Relaxed structures from a DFT study of the reaction O-H* + GaMe3 → O-GaMe2* + CH4 (first ligand exchange) on hydroxylated α-Al2O3(0001), with 15.3 bridging OH per nm²

They can include metastable forms and reference structures, such as a clean host or a free molecule. Learned potentials proposed many of the starting structures, and made any amorphous part.

A slab (Al49C3GaH30O84), relaxed in r2SCAN+rVV10 with the first 35 atoms held:
167
Lattice="12.5758 0 0 -6.2879 10.891 0 0 0 22.5" pbc="T T F"
Al 0.001 0 6
Al 8.085 1.556 6
Al 3.594 3.112 6
Al -0.897 4.668 6
Al 7.187 6.224 6
Al 2.696 7.78 6
Al -1.796 9.335 6
O 11.002 0.59 6.137
O 1.299 1.069 6.137
O 3.871 1.453 6.137
O 6.511 2.146 6.137
O 9.383 2.625 6.137
O -0.621 3.009 6.137
O 2.019 3.702 6.137
O 4.892 4.181 6.137
O 7.464 4.565 6.137
O -2.472 5.258 6.137
O 0.401 5.737 6.137
O 2.972 6.121 6.137
O 5.612 6.814 6.137
O -4.091 7.293 6.137
O -1.519 7.677 6.137
O 1.121 8.369 6.137
O 3.994 8.848 6.137
O 6.565 9.233 6.137
O -3.37 9.925 6.137
O -0.498 10.404 6.137
O 2.074 10.789 6.137
Al 5.391 1.038 7.002
Al 0.899 2.594 7.002
Al 8.984 4.149 7.002
Al 4.492 5.705 7.002
Al 0.001 7.261 7.002
Al -4.491 8.817 7.002
Al 3.594 10.373 7.002
Al 2.695 0.518 7.281
Al 10.78 2.074 7.281
Al 6.29 3.631 7.28
Al 1.797 5.187 7.28
Al -2.695 6.743 7.28
Al 5.391 8.299 7.281
Al 0.899 9.855 7.28
O 4.276 0.066 8.28
O 6.789 0.558 8.276
O 9.599 0.932 8.278
O -0.214 1.621 8.28
O 2.297 2.119 8.283
O 5.108 2.491 8.28
O 7.87 3.176 8.279
O 10.381 3.671 8.275
O 0.619 4.045 8.282
O 3.377 4.732 8.281
O 5.889 5.224 8.279
O 8.698 5.6 8.278
O -1.116 6.289 8.277
O 1.4 6.782 8.277
O 4.205 7.153 8.281
O 6.97 7.845 8.279
O -3.092 8.339 8.278
O -0.284 8.712 8.278
O 2.479 9.4 8.278
O 4.993 9.893 8.278
O -4.774 10.269 8.279
Al 3.598 3.111 9.147
Al -0.9 4.666 9.147
Al 2.694 7.78 9.15
Al 0.002 0 9.153
Al 8.088 1.553 9.151
Al 7.188 6.222 9.153
Al -1.796 9.335 9.152
Al 5.392 1.035 9.611
Al 0.898 2.596 9.616
Al 8.98 4.148 9.611
Al 4.491 5.707 9.61
Al -0.006 7.267 9.607
Al -4.493 8.816 9.612
Al 3.592 10.371 9.612
O 8.363 0.117 10.463
O 11.188 0.476 10.467
O 1.115 0.969 10.47
O 3.864 1.674 10.454
O 6.702 2.032 10.459
O 9.2 2.518 10.465
O -0.626 3.232 10.456
O 2.216 3.601 10.491
O 4.698 4.083 10.481
O 7.461 4.786 10.463
O -2.291 5.144 10.465
O 0.205 5.635 10.452
O 2.967 6.323 10.474
O 5.801 6.7 10.461
O 8.299 7.186 10.465
O -1.522 7.9 10.462
O 1.308 8.254 10.463
O 3.807 8.736 10.458
O 6.565 9.457 10.464
O -3.187 9.813 10.467
O -0.682 10.298 10.466
Al 2.695 0.513 11.389
Al 10.783 2.071 11.39
Al 6.3 3.625 11.389
Al 1.765 5.195 11.371
Al -2.695 6.74 11.388
Al 5.395 8.295 11.388
Al 0.904 9.849 11.391
Al 12.553 0.017 11.727
Al 8.067 1.573 11.722
Al 3.591 3.106 11.712
Al -0.926 4.685 11.718
Al 7.165 6.241 11.725
Al 2.681 7.796 11.721
Al -1.817 9.354 11.723
O 5.135 2.635 12.526
O 0.635 4.218 12.526
O 4.226 7.312 12.533
O 6.941 0.44 12.607
H 4.827 0.599 12.64
O 9.607 1.099 12.568
O -0.419 1.542 12.626
O 2.46 2.01 12.622
H 0.334 2.155 12.642
O 7.666 3.096 12.624
O -2.038 3.554 12.612
O 6.029 5.11 12.604
H 3.989 5.265 12.638
O 8.706 5.764 12.566
O -1.321 6.207 12.622
O 1.55 6.657 12.585
H -0.572 6.827 12.641
O 6.764 7.762 12.626
O -2.945 8.223 12.607
O -0.277 8.876 12.57
O 2.273 9.31 12.628
O 5.135 9.776 12.601
O -4.766 10.441 12.57
O -2.217 10.878 12.623
H 8.418 3.711 12.654
O 3.242 4.635 12.749
H 7.519 8.374 12.657
H 3.029 9.922 12.66
H 7.32 0.17 13.446
H 2.848 1.715 13.45
H -1.654 3.281 13.449
H -2.564 7.942 13.442
H 5.481 9.489 13.449
H 9.771 1.352 13.476
H 5.296 2.799 13.456
H 0.781 4.379 13.46
H 6.375 4.829 13.454
H 8.873 6.003 13.477
H 1.806 6.463 13.489
H 4.386 7.466 13.464
H -0.117 9.142 13.475
H -4.604 10.684 13.481
Ga 3.159 4.529 14.857
H 0.952 3.081 15.03
H 4.295 2.134 15.149
H 3.073 7.189 15.06
H 5.525 3.408 15.249
H 4.739 6.576 15.179
H 0.53 4.794 15.267
C 1.309 4.038 15.42
C 3.693 6.363 15.421
C 4.478 3.166 15.464
H 1.394 3.925 16.506
H 3.616 6.381 16.513
H 4.399 3.166 16.557

A slab (Al49C3GaH30O84), relaxed in r2SCAN+rVV10 with the first 35 atoms held:
167
Lattice="12.5758 0 0 -6.2879 10.891 0 0 0 22.5" pbc="T T F"
Al 0.001 0 6
Al 8.085 1.556 6
Al 3.594 3.112 6
Al -0.897 4.668 6
Al 7.187 6.224 6
Al 2.696 7.78 6
Al -1.796 9.335 6
O 11.002 0.59 6.137
O 1.299 1.069 6.137
O 3.871 1.453 6.137
O 6.511 2.146 6.137
O 9.383 2.625 6.137
O -0.621 3.009 6.137
O 2.019 3.702 6.137
O 4.892 4.181 6.137
O 7.464 4.565 6.137
O -2.472 5.258 6.137
O 0.401 5.737 6.137
O 2.972 6.121 6.137
O 5.612 6.814 6.137
O -4.091 7.293 6.137
O -1.519 7.677 6.137
O 1.121 8.369 6.137
O 3.994 8.848 6.137
O 6.565 9.233 6.137
O -3.37 9.925 6.137
O -0.498 10.404 6.137
O 2.074 10.789 6.137
Al 5.391 1.038 7.002
Al 0.899 2.594 7.002
Al 8.984 4.149 7.002
Al 4.492 5.705 7.002
Al 0.001 7.261 7.002
Al -4.491 8.817 7.002
Al 3.594 10.373 7.002
Al 2.695 0.518 7.282
Al 10.78 2.074 7.281
Al 6.29 3.63 7.28
Al 1.797 5.187 7.28
Al -2.695 6.743 7.28
Al 5.391 8.299 7.281
Al 0.899 9.855 7.28
O 4.276 0.066 8.279
O 6.789 0.559 8.278
O 9.598 0.932 8.278
O -0.216 1.622 8.28
O 2.297 2.12 8.284
O 5.108 2.491 8.279
O 7.869 3.175 8.279
O 10.382 3.67 8.278
O 0.617 4.044 8.282
O 3.377 4.732 8.282
O 5.888 5.224 8.28
O 8.699 5.6 8.276
O -1.115 6.289 8.277
O 1.4 6.781 8.278
O 4.205 7.154 8.28
O 6.97 7.844 8.278
O -3.093 8.338 8.277
O -0.284 8.712 8.277
O 2.48 9.401 8.278
O 4.992 9.894 8.278
O -4.775 10.268 8.277
Al 3.599 3.111 9.147
Al -0.9 4.667 9.148
Al 7.188 6.221 9.149
Al 2.694 7.78 9.148
Al 0.002 0 9.152
Al 8.087 1.553 9.152
Al -1.797 9.334 9.152
Al 5.391 1.035 9.611
Al 0.898 2.596 9.616
Al 8.979 4.147 9.612
Al 4.492 5.706 9.61
Al -0.006 7.267 9.607
Al -4.495 8.816 9.611
Al 3.592 10.372 9.612
O 8.361 0.118 10.463
O 11.185 0.476 10.469
O 1.111 0.961 10.46
O 3.867 1.677 10.454
O 6.696 2.033 10.466
O 9.199 2.518 10.466
O -0.619 3.232 10.468
O 2.207 3.61 10.49
O 4.694 4.078 10.483
O 7.46 4.786 10.457
O -2.291 5.142 10.466
O 0.203 5.631 10.453
O 2.974 6.326 10.477
O 5.797 6.705 10.459
O 8.299 7.185 10.463
O -1.522 7.899 10.462
O 1.309 8.259 10.455
O 3.808 8.737 10.464
O 6.564 9.454 10.464
O -3.187 9.811 10.464
O -0.684 10.297 10.464
Al 2.693 0.511 11.387
Al 10.781 2.07 11.392
Al 6.297 3.625 11.395
Al 1.764 5.199 11.375
Al -2.695 6.74 11.389
Al 5.394 8.293 11.39
Al 0.9 9.85 11.388
Al 12.553 0.016 11.725
Al 8.066 1.573 11.724
Al 3.583 3.108 11.713
Al -0.927 4.683 11.719
Al 7.167 6.24 11.717
Al 2.679 7.799 11.717
Al -1.819 9.355 11.724
O 1.538 6.665 12.55
O 6.938 0.44 12.606
O 9.606 1.097 12.57
O -0.421 1.54 12.627
O 2.426 2.005 12.556
H 0.338 2.148 12.646
O 5.116 2.644 12.566
O 7.658 3.092 12.627
O -2.041 3.552 12.613
O 0.625 4.235 12.585
O 6.02 5.113 12.563
H 3.986 5.261 12.644
O 8.704 5.762 12.563
O -1.32 6.208 12.622
H -0.574 6.833 12.63
O 4.212 7.314 12.57
O 6.762 7.757 12.627
O -2.947 8.221 12.604
O -0.278 8.875 12.566
O 2.271 9.312 12.628
O 5.139 9.772 12.608
O -4.77 10.435 12.569
O -2.227 10.875 12.622
H 4.807 0.606 12.656
H 8.401 3.717 12.666
O 3.231 4.639 12.75
H 7.516 8.37 12.656
H 3.021 9.93 12.658
H 7.316 0.165 13.445
H 2.695 1.784 13.45
H -1.649 3.27 13.444
H -2.572 7.945 13.444
H 5.523 9.494 13.443
H 9.77 1.351 13.478
H 5.301 2.844 13.483
H 0.71 4.565 13.483
H 6.281 4.895 13.46
H 8.861 5.997 13.477
H 1.749 6.476 13.468
H 4.359 7.57 13.48
H -0.112 9.126 13.475
H -4.588 10.674 13.478
Ga 3.119 4.55 14.859
H 5.323 5.982 14.995
H 1.601 2.413 15.073
H 0.721 5.799 15.128
H 3.317 1.944 15.222
H 5.696 4.272 15.296
H 2.049 6.953 15.303
C 2.582 2.728 15.439
C 4.947 5.059 15.444
C 1.762 5.907 15.45
H 2.515 2.777 16.531
H 4.898 5.222 16.525
H 1.751 5.752 16.534

A slab (Al49C3GaH30O84), relaxed in r2SCAN+rVV10 with the first 35 atoms held:
167
Lattice="12.5758 0 0 -6.2879 10.891 0 0 0 22.5" pbc="T T F"
Al 0.001 0 6
Al 8.085 1.556 6
Al 3.594 3.112 6
Al -0.897 4.668 6
Al 7.187 6.224 6
Al 2.696 7.78 6
Al -1.796 9.335 6
O 11.002 0.59 6.137
O 1.299 1.069 6.137
O 3.871 1.453 6.137
O 6.511 2.146 6.137
O 9.383 2.625 6.137
O -0.621 3.009 6.137
O 2.019 3.702 6.137
O 4.892 4.181 6.137
O 7.464 4.565 6.137
O -2.472 5.258 6.137
O 0.401 5.737 6.137
O 2.972 6.121 6.137
O 5.612 6.814 6.137
O -4.091 7.293 6.137
O -1.519 7.677 6.137
O 1.121 8.369 6.137
O 3.994 8.848 6.137
O 6.565 9.233 6.137
O -3.37 9.925 6.137
O -0.498 10.404 6.137
O 2.074 10.789 6.137
Al 5.391 1.038 7.002
Al 0.899 2.594 7.002
Al 8.984 4.149 7.002
Al 4.492 5.705 7.002
Al 0.001 7.261 7.002
Al -4.491 8.817 7.002
Al 3.594 10.373 7.002
Al 2.695 0.518 7.282
Al 10.78 2.074 7.281
Al 6.29 3.631 7.28
Al 1.797 5.187 7.28
Al -2.695 6.743 7.28
Al 5.391 8.299 7.282
Al 0.899 9.855 7.28
O 4.276 0.067 8.28
O 6.789 0.559 8.277
O 9.599 0.932 8.278
O -0.214 1.621 8.28
O 2.297 2.119 8.283
O 5.108 2.491 8.281
O 7.869 3.176 8.279
O 10.382 3.67 8.275
O 0.618 4.044 8.282
O 3.377 4.732 8.282
O 5.888 5.224 8.279
O 8.699 5.6 8.277
O -1.116 6.289 8.276
O 1.4 6.782 8.277
O 4.205 7.153 8.282
O 6.97 7.844 8.279
O -3.093 8.339 8.277
O -0.284 8.712 8.278
O 2.479 9.4 8.278
O 4.993 9.893 8.278
O -4.775 10.269 8.279
Al 3.598 3.111 9.147
Al -0.9 4.666 9.146
Al 0.002 -0.001 9.154
Al 8.088 1.553 9.151
Al 7.188 6.222 9.151
Al 2.693 7.78 9.151
Al -1.797 9.335 9.151
Al 5.391 1.035 9.611
Al 0.897 2.595 9.616
Al 8.98 4.147 9.61
Al 4.49 5.708 9.611
Al -0.006 7.267 9.607
Al -4.493 8.817 9.612
Al 3.593 10.371 9.612
O 8.362 0.117 10.463
O 11.188 0.476 10.468
O 1.114 0.967 10.468
O 3.866 1.676 10.456
O 6.699 2.032 10.462
O 9.199 2.517 10.464
O -0.625 3.231 10.457
O 2.213 3.603 10.489
O 4.697 4.084 10.484
O 7.462 4.786 10.46
O -2.291 5.144 10.464
O 0.203 5.633 10.45
O 2.966 6.323 10.476
O 5.801 6.699 10.461
O 8.3 7.186 10.463
O -1.521 7.901 10.462
O 1.308 8.255 10.462
O 3.807 8.735 10.461
O 6.565 9.456 10.464
O -3.186 9.813 10.466
O -0.682 10.298 10.465
Al 2.695 0.514 11.393
Al 10.783 2.07 11.389
Al 6.301 3.626 11.386
Al 1.762 5.194 11.371
Al -2.694 6.74 11.387
Al 5.395 8.295 11.389
Al 0.903 9.848 11.389
Al 12.554 0.017 11.729
Al 8.067 1.572 11.723
Al 3.587 3.108 11.713
Al -0.927 4.684 11.716
Al 7.167 6.242 11.721
Al 2.682 7.796 11.725
Al -1.818 9.354 11.722
O 5.131 2.645 12.542
O 0.63 4.218 12.538
O 4.225 7.309 12.539
O 6.941 0.44 12.609
O 9.607 1.097 12.567
O -0.422 1.542 12.627
O 2.453 2.008 12.606
H 0.332 2.155 12.649
O 7.667 3.095 12.624
O -2.043 3.554 12.609
O 6.039 5.106 12.602
O 8.707 5.764 12.565
O -1.32 6.208 12.618
O 1.545 6.66 12.574
H -0.574 6.831 12.632
O 6.764 7.76 12.625
O -2.945 8.222 12.604
O -0.278 8.877 12.57
O 2.273 9.312 12.628
O 5.135 9.775 12.602
O -4.767 10.439 12.571
O -2.219 10.875 12.623
H 4.821 0.599 12.652
H 8.422 3.708 12.651
H 3.972 5.271 12.652
H 7.517 8.375 12.657
H 3.029 9.923 12.659
O 3.228 4.635 12.751
H 7.327 0.164 13.443
H -1.661 3.283 13.447
H 6.412 4.82 13.439
H -2.568 7.946 13.443
H 5.485 9.487 13.448
H 9.775 1.347 13.475
H 2.823 1.746 13.454
H 5.287 2.848 13.464
H 0.757 4.446 13.463
H 8.874 6.007 13.475
H 1.737 6.463 13.493
H 4.405 7.45 13.469
H -0.123 9.15 13.474
H -4.595 10.682 13.48
Ga 3.083 4.551 14.859
H 5.182 6.153 14.874
H 4.537 2.279 15.124
H 0.618 5.716 15.052
H 0.544 3.968 15.331
H 3.704 7.032 15.323
H 2.817 2.026 15.425
C 1.18 4.854 15.426
C 4.233 6.076 15.407
C 3.632 2.751 15.511
H 1.295 5.023 16.503
H 4.465 5.949 16.468
H 3.801 2.884 16.585

A slab (Al49C3GaH30O84), relaxed in r2SCAN+rVV10 with the first 35 atoms held:
167
Lattice="12.5758 0 0 -6.2879 10.891 0 0 0 22.5" pbc="T T F"
Al 0.001 0 6
Al 8.085 1.556 6
Al 3.594 3.112 6
Al -0.897 4.668 6
Al 7.187 6.224 6
Al 2.696 7.78 6
Al -1.796 9.335 6
O 11.002 0.59 6.137
O 1.299 1.069 6.137
O 3.871 1.453 6.137
O 6.511 2.146 6.137
O 9.383 2.625 6.137
O -0.621 3.009 6.137
O 2.019 3.702 6.137
O 4.892 4.181 6.137
O 7.464 4.565 6.137
O -2.472 5.258 6.137
O 0.401 5.737 6.137
O 2.972 6.121 6.137
O 5.612 6.814 6.137
O -4.091 7.293 6.137
O -1.519 7.677 6.137
O 1.121 8.369 6.137
O 3.994 8.848 6.137
O 6.565 9.233 6.137
O -3.37 9.925 6.137
O -0.498 10.404 6.137
O 2.074 10.788 6.137
Al 5.39 1.038 7.002
Al 0.899 2.594 7.002
Al 8.984 4.149 7.002
Al 4.492 5.705 7.002
Al 0.001 7.261 7.002
Al -4.49 8.817 7.002
Al 3.594 10.373 7.002
Al 2.695 0.518 7.282
Al 10.78 2.074 7.282
Al 6.29 3.631 7.28
Al 1.797 5.187 7.28
Al -2.695 6.743 7.281
Al 5.391 8.299 7.282
Al 0.899 9.855 7.28
O 4.276 0.066 8.28
O 6.789 0.558 8.276
O 9.599 0.932 8.278
O -0.214 1.621 8.28
O 2.297 2.12 8.283
O 5.108 2.491 8.28
O 7.87 3.176 8.279
O 10.382 3.671 8.275
O 0.619 4.045 8.282
O 3.377 4.732 8.282
O 5.889 5.225 8.279
O 8.699 5.6 8.278
O -1.116 6.289 8.277
O 1.401 6.782 8.278
O 4.205 7.153 8.282
O 6.97 7.845 8.279
O -3.092 8.339 8.278
O -0.284 8.712 8.279
O 2.479 9.4 8.278
O 4.993 9.894 8.278
O -4.774 10.269 8.279
Al 3.598 3.111 9.146
Al -0.9 4.666 9.147
Al 0.002 0 9.153
Al 8.087 1.553 9.151
Al 7.188 6.222 9.153
Al 2.694 7.781 9.15
Al -1.796 9.335 9.152
Al 5.392 1.035 9.611
Al 0.898 2.596 9.616
Al 8.98 4.148 9.612
Al 4.491 5.707 9.61
Al -0.006 7.267 9.607
Al -4.493 8.816 9.613
Al 3.592 10.371 9.612
O 8.363 0.117 10.463
O 11.188 0.476 10.467
O 1.115 0.969 10.47
O 3.863 1.674 10.453
O 6.702 2.032 10.458
O 9.2 2.518 10.465
O -0.626 3.232 10.456
O 2.216 3.601 10.49
O 4.698 4.083 10.481
O 7.461 4.786 10.463
O -2.291 5.144 10.465
O 0.205 5.635 10.452
O 2.967 6.323 10.475
O 5.801 6.7 10.462
O 8.299 7.186 10.465
O -1.522 7.901 10.463
O 1.308 8.253 10.464
O 3.807 8.736 10.459
O 6.566 9.457 10.464
O -3.187 9.813 10.467
O -0.682 10.298 10.466
Al 2.695 0.514 11.39
Al 10.783 2.071 11.39
Al 6.3 3.625 11.389
Al 1.765 5.194 11.372
Al -2.695 6.74 11.389
Al 5.395 8.295 11.388
Al 0.904 9.849 11.391
Al 12.554 0.017 11.728
Al 8.068 1.573 11.722
Al 3.592 3.106 11.712
Al -0.925 4.685 11.718
Al 7.165 6.241 11.725
Al 2.682 7.796 11.722
Al -1.817 9.354 11.723
O 5.136 2.635 12.525
O 0.635 4.218 12.526
O 4.226 7.312 12.533
O 6.941 0.44 12.607
H 4.827 0.599 12.64
O 9.608 1.099 12.568
O -0.419 1.542 12.626
O 2.459 2.011 12.62
H 0.334 2.156 12.643
O 7.667 3.095 12.624
O -2.038 3.554 12.611
O 6.031 5.109 12.605
H 3.988 5.266 12.641
O 8.706 5.764 12.566
O -1.32 6.207 12.622
O 1.551 6.657 12.586
H -0.573 6.828 12.64
O 6.764 7.762 12.627
O -2.945 8.223 12.607
O -0.277 8.876 12.57
O 2.273 9.311 12.628
O 5.135 9.776 12.601
O -4.766 10.441 12.57
O -2.217 10.878 12.623
H 8.42 3.71 12.654
O 3.242 4.634 12.75
H 7.519 8.374 12.657
H 3.028 9.923 12.66
H 7.319 0.171 13.447
H -1.656 3.283 13.45
H -2.565 7.943 13.443
H 5.483 9.489 13.449
H 9.774 1.349 13.476
H 2.843 1.721 13.451
H 5.296 2.793 13.456
H 0.78 4.386 13.46
H 6.381 4.825 13.453
H 8.871 6.005 13.477
H 1.801 6.462 13.492
H 4.389 7.466 13.464
H -0.117 9.141 13.476
H -4.603 10.685 13.481
Ga 3.167 4.514 14.857
H 4.207 2.061 15.1
H 0.894 3.179 15.079
H 4.841 6.497 15.11
H 3.187 7.16 15.113
H 0.548 4.918 15.246
H 5.47 3.291 15.29
C 1.293 4.135 15.429
C 3.808 6.312 15.42
C 4.408 3.076 15.457
H 4.287 3.042 16.546
H 1.372 4.061 16.519
H 3.805 6.315 16.515

A slab (Al49C2GaH26O84), relaxed in r2SCAN+rVV10 with the first 35 atoms held:
162
Lattice="12.5758 0 0 -6.2879 10.891 0 0 0 22.5" pbc="T T F"
Al 0.001 0 6
Al 8.085 1.556 6
Al 3.594 3.112 6
Al -0.897 4.668 6
Al 7.187 6.224 6
Al 2.696 7.78 6
Al -1.796 9.335 6
O 11.002 0.59 6.137
O 1.299 1.069 6.137
O 3.871 1.453 6.137
O 6.511 2.146 6.137
O 9.383 2.625 6.137
O -0.621 3.009 6.137
O 2.019 3.702 6.137
O 4.892 4.181 6.137
O 7.464 4.565 6.137
O -2.472 5.258 6.137
O 0.401 5.737 6.137
O 2.972 6.121 6.137
O 5.612 6.814 6.137
O -4.091 7.293 6.137
O -1.519 7.677 6.137
O 1.121 8.369 6.137
O 3.994 8.848 6.137
O 6.565 9.233 6.137
O -3.37 9.925 6.137
O -0.498 10.404 6.137
O 2.074 10.789 6.137
Al 5.391 1.038 7.002
Al 0.899 2.594 7.002
Al 8.984 4.149 7.002
Al 4.492 5.705 7.002
Al 0.001 7.261 7.002
Al -4.491 8.817 7.002
Al 3.594 10.373 7.002
Al 2.695 0.517 7.28
Al 10.779 2.074 7.281
Al 6.29 3.63 7.279
Al 1.796 5.191 7.281
Al -2.694 6.743 7.28
Al 5.389 8.298 7.281
Al 0.9 9.853 7.282
O 4.272 0.067 8.283
O 6.787 0.559 8.279
O 9.598 0.933 8.279
O -0.217 1.623 8.286
O 2.295 2.116 8.281
O 5.104 2.485 8.276
O 7.871 3.175 8.281
O 10.388 3.665 8.282
O 0.611 4.042 8.281
O 3.374 4.733 8.276
O 5.893 5.226 8.272
O 8.703 5.597 8.277
O -1.113 6.29 8.281
O 1.399 6.784 8.28
O 4.211 7.158 8.276
O 6.972 7.843 8.279
O -3.094 8.34 8.276
O -0.285 8.715 8.275
O 2.48 9.403 8.28
O 4.992 9.894 8.277
O -4.778 10.27 8.28
Al 3.594 3.116 9.137
Al 7.191 6.218 9.149
Al 6.284 10.888 9.149
Al 8.087 1.551 9.153
Al -0.897 4.67 9.152
Al 2.7 7.785 9.168
Al -1.795 9.332 9.151
Al 5.385 1.038 9.611
Al 0.896 2.594 9.609
Al 8.985 4.143 9.612
Al 4.497 5.71 9.602
Al 0.002 7.266 9.615
Al -4.498 8.813 9.609
Al 3.586 10.367 9.616
O 4.715 4.067 10.438
O 2.983 6.36 10.439
O 8.358 0.123 10.465
O 11.182 0.474 10.472
O 1.101 0.963 10.473
O 3.852 1.681 10.468
O 6.692 2.034 10.467
O 9.203 2.518 10.473
O -0.599 3.223 10.506
O 2.182 3.601 10.479
O 7.467 4.784 10.46
O -2.28 5.13 10.459
O 0.22 5.616 10.466
O 5.803 6.693 10.461
O 8.302 7.183 10.461
O -1.524 7.907 10.453
O 1.303 8.268 10.462
O 3.802 8.745 10.475
O 6.555 9.446 10.462
O -3.194 9.814 10.465
O -0.694 10.305 10.469
Al 2.678 0.514 11.371
Al 10.783 2.066 11.404
Al 6.293 3.627 11.384
Al 1.83 5.26 11.369
Al -2.688 6.737 11.37
Al 5.377 8.275 11.39
Al 0.897 9.853 11.389
Al 8.062 1.574 11.726
Al 3.586 3.14 11.686
Al -0.897 4.678 11.725
Al 7.172 6.236 11.72
Al -1.829 9.369 11.727
Al 6.242 10.864 11.718
Al 2.645 7.785 11.778
O 3.195 4.656 12.539
O 4.035 0.017 12.619
O 6.928 0.449 12.603
O 9.604 1.105 12.576
O 2.373 2.076 12.619
O 5.097 2.651 12.566
O 7.659 3.096 12.626
O -2.007 3.552 12.626
O 6.042 5.104 12.602
H 3.914 5.302 12.632
O 8.717 5.76 12.56
O -1.308 6.223 12.559
O 1.56 6.651 12.606
H -0.574 6.864 12.567
O 4.223 7.303 12.554
O 6.768 7.754 12.623
O -2.944 8.224 12.609
H 7.527 8.36 12.64
O -0.288 8.891 12.561
O 2.26 9.329 12.639
O 5.125 9.748 12.61
O -4.771 10.448 12.554
H 4.793 0.627 12.651
O -0.439 1.48 12.661
H 0.41 1.935 12.684
H 8.404 3.72 12.65
H 3.02 9.935 12.658
O 0.641 4.353 12.785
H 1.096 3.502 12.891
H 7.294 0.165 13.444
H 6.42 4.826 13.44
H -2.551 7.934 13.437
H 9.759 1.353 13.487
H 2.753 1.783 13.453
H 5.24 2.94 13.468
H -1.631 3.294 13.47
H 8.888 6.016 13.467
H 4.387 7.472 13.481
H -0.088 9.075 13.478
H 5.489 9.467 13.452
H -4.568 10.589 13.477
Ga 1.269 5.791 14.221
H 3.704 5.498 15.041
H -0.643 7.396 14.953
H 2.816 3.994 15.19
H -1.124 5.723 15.172
C 2.739 5.075 15.327
C -0.286 6.415 15.274
H -0.013 6.478 16.33
H 2.563 5.277 16.386

A slab (Al49C2GaH26O84), relaxed in r2SCAN+rVV10 with the first 35 atoms held:
162
Lattice="12.5758 0 0 -6.2879 10.891 0 0 0 22.5" pbc="T T F"
Al 0.001 0 6
Al 8.085 1.556 6
Al 3.594 3.112 6
Al -0.897 4.668 6
Al 7.187 6.224 6
Al 2.696 7.78 6
Al -1.796 9.335 6
O 11.002 0.59 6.137
O 1.299 1.069 6.137
O 3.871 1.453 6.137
O 6.511 2.146 6.137
O 9.383 2.625 6.137
O -0.621 3.009 6.137
O 2.019 3.702 6.137
O 4.892 4.181 6.137
O 7.464 4.565 6.137
O -2.472 5.258 6.137
O 0.401 5.737 6.137
O 2.972 6.121 6.137
O 5.612 6.814 6.137
O -4.091 7.293 6.137
O -1.519 7.677 6.137
O 1.121 8.369 6.137
O 3.994 8.848 6.137
O 6.565 9.233 6.137
O -3.37 9.925 6.137
O -0.498 10.404 6.137
O 2.074 10.789 6.137
Al 5.391 1.038 7.002
Al 0.899 2.594 7.002
Al 8.984 4.149 7.002
Al 4.492 5.705 7.002
Al 0.001 7.261 7.002
Al -4.491 8.817 7.002
Al 3.594 10.373 7.002
Al 2.695 0.518 7.28
Al 10.779 2.074 7.281
Al 6.29 3.63 7.279
Al 1.796 5.19 7.281
Al -2.694 6.743 7.28
Al 5.389 8.298 7.28
Al 0.899 9.853 7.282
O 4.272 0.067 8.283
O 6.787 0.559 8.279
O 9.598 0.933 8.279
O -0.217 1.624 8.286
O 2.295 2.116 8.281
O 5.104 2.485 8.276
O 7.871 3.174 8.281
O 10.388 3.665 8.282
O 0.611 4.042 8.281
O 3.374 4.733 8.276
O 5.893 5.226 8.272
O 8.703 5.597 8.277
O -1.113 6.29 8.282
O 1.398 6.784 8.28
O 4.211 7.158 8.275
O 6.972 7.844 8.279
O -3.094 8.34 8.275
O -0.285 8.715 8.275
O 2.48 9.403 8.28
O 4.992 9.895 8.277
O -4.778 10.27 8.28
Al 3.594 3.116 9.137
Al 7.191 6.218 9.148
Al 6.284 10.889 9.149
Al 8.086 1.551 9.153
Al -0.898 4.671 9.153
Al 2.7 7.785 9.166
Al -1.796 9.332 9.151
Al 5.385 1.037 9.612
Al 0.896 2.595 9.61
Al 8.985 4.142 9.612
Al 4.497 5.709 9.602
Al 0.003 7.267 9.615
Al -4.498 8.813 9.608
Al 3.586 10.368 9.617
O 4.715 4.066 10.437
O 2.984 6.361 10.437
O 8.357 0.123 10.466
O 11.181 0.475 10.472
O 1.101 0.963 10.473
O 3.851 1.681 10.467
O 6.692 2.033 10.467
O 9.203 2.518 10.474
O -0.598 3.224 10.508
O 2.181 3.602 10.48
O 7.466 4.783 10.46
O -2.28 5.13 10.459
O 0.22 5.616 10.468
O 5.803 6.694 10.461
O 8.301 7.183 10.459
O -1.526 7.906 10.452
O 1.304 8.268 10.461
O 3.803 8.745 10.474
O 6.556 9.447 10.462
O -3.194 9.814 10.464
O -0.694 10.303 10.471
Al 2.678 0.514 11.371
Al 10.783 2.066 11.405
Al 6.292 3.626 11.384
Al 1.831 5.262 11.368
Al -2.69 6.737 11.368
Al 5.379 8.276 11.389
Al 0.897 9.852 11.393
Al 8.062 1.572 11.727
Al 3.585 3.14 11.686
Al -0.897 4.679 11.727
Al 7.17 6.235 11.72
Al -1.829 9.369 11.727
Al 6.242 10.866 11.718
Al 2.649 7.788 11.774
O 3.195 4.657 12.536
O 4.035 0.017 12.619
O 6.926 0.449 12.602
O 9.604 1.104 12.577
O 2.373 2.076 12.62
O 5.096 2.652 12.566
O 7.659 3.095 12.626
O -2.01 3.553 12.625
H 8.404 3.719 12.649
O 6.041 5.104 12.602
H 3.915 5.302 12.629
O 8.716 5.76 12.559
O -1.311 6.224 12.558
O 1.566 6.653 12.601
H -0.577 6.863 12.564
O 4.225 7.304 12.553
O 6.769 7.754 12.623
O -2.95 8.226 12.604
H 7.529 8.36 12.638
O -0.29 8.886 12.561
O 2.261 9.329 12.64
O 5.126 9.749 12.61
O -4.772 10.449 12.555
H 4.794 0.625 12.652
O -0.438 1.481 12.66
H 0.411 1.938 12.681
H 3.018 9.938 12.66
O 0.636 4.364 12.799
H 1.089 3.512 12.91
H 7.282 0.163 13.447
H 6.419 4.825 13.439
H -2.569 7.952 13.442
H 9.758 1.352 13.488
H 2.755 1.782 13.453
H 5.238 2.941 13.468
H -1.64 3.301 13.474
H 8.885 6.011 13.466
H 4.39 7.473 13.479
H -0.089 9.028 13.486
H 5.491 9.468 13.451
H -4.571 10.595 13.478
Ga 1.3 5.809 14.226
H -1.077 6.756 14.827
H 3.729 5.461 15.041
H 2.819 3.968 15.171
C 2.757 5.049 15.321
C -0.14 6.57 15.346
H 0.229 7.512 15.768
H -0.334 5.908 16.193
H 2.584 5.241 16.382
